Relaxed structures from a DFT study of these cases:
- a 2-atom Rh cluster on Ru(0001)
- a single Rh adatom on Ru(0001)
- a 3-atom Rh cluster on Ru(0001)
- a 4-atom Rh cluster on Ru(0001)
- a 5-atom Rh cluster on Ru(0001)
- a 6-atom Rh cluster on Ru(0001)

They can include metastable forms and reference structures, such as a clean host or a free molecule. Learned potentials proposed many of the starting structures, and made any amorphous part.

A slab (Rh6Ru64), relaxed in PBEsol with the first 32 atoms held:
70
Lattice="10.7644 0 0 5.3822 9.3222 0 0 0 24.8492" pbc="T T F"
Ru 0 0 1.996
Ru 2.692 0 1.996
Ru 5.382 0 1.996
Ru 8.073 0 1.996
Ru 1.345 2.33 1.996
Ru 4.037 2.33 1.996
Ru 6.728 2.33 1.996
Ru 9.419 2.33 1.996
Ru 2.692 4.662 1.996
Ru 5.382 4.662 1.996
Ru 8.073 4.662 1.996
Ru 10.764 4.662 1.996
Ru 4.037 6.992 1.996
Ru 6.728 6.992 1.996
Ru 9.419 6.992 1.996
Ru 12.11 6.992 1.996
Ru 2.692 1.554 4.119
Ru 5.382 1.554 4.119
Ru 8.073 1.554 4.119
Ru 10.764 1.554 4.119
Ru 4.037 3.884 4.119
Ru 6.728 3.884 4.119
Ru 9.419 3.884 4.119
Ru 12.11 3.884 4.119
Ru 5.382 6.215 4.119
Ru 8.073 6.215 4.119
Ru 10.764 6.215 4.119
Ru 13.456 6.215 4.119
Ru 6.728 8.546 4.119
Ru 9.419 8.546 4.119
Ru 12.11 8.546 4.119
Ru 14.801 8.546 4.119
Ru 8.073 0.002 6.225
Ru 1.345 2.317 6.229
Ru 4.037 2.317 6.23
Ru 6.727 2.338 6.234
Ru 9.42 2.338 6.234
Ru 2.691 4.651 6.219
Ru 5.395 4.665 6.216
Ru 8.073 4.664 6.236
Ru 10.752 4.665 6.216
Ru 6.729 7 6.247
Ru 9.418 7 6.247
Ru 12.107 7.001 6.238
Ru 14.804 7.001 6.238
Ru 5.383 9.318 6.24
Ru 10.764 9.318 6.24
Ru 2.691 0.003 6.253
Ru 5.398 1.549 8.29
Ru 10.749 1.549 8.29
Ru 2.691 1.587 8.297
Ru 8.074 1.573 8.291
Ru 4.05 3.813 8.304
Ru 12.096 3.812 8.304
Ru 6.725 3.89 8.34
Ru 9.42 3.888 8.339
Ru 8.073 6.199 8.309
Ru 13.455 6.202 8.341
Ru 5.426 6.258 8.336
Ru 10.722 6.26 8.338
Ru 6.719 8.536 8.306
Ru 9.427 8.536 8.306
Ru 12.111 8.602 8.33
Ru 14.8 8.606 8.329
Rh 2.69 4.441 10.275
Rh 5.227 4.764 10.337
Rh 10.914 4.76 10.334
Rh 12.122 7.06 10.306
Rh 14.796 7.067 10.301
Rh 13.47 6.021 12.105
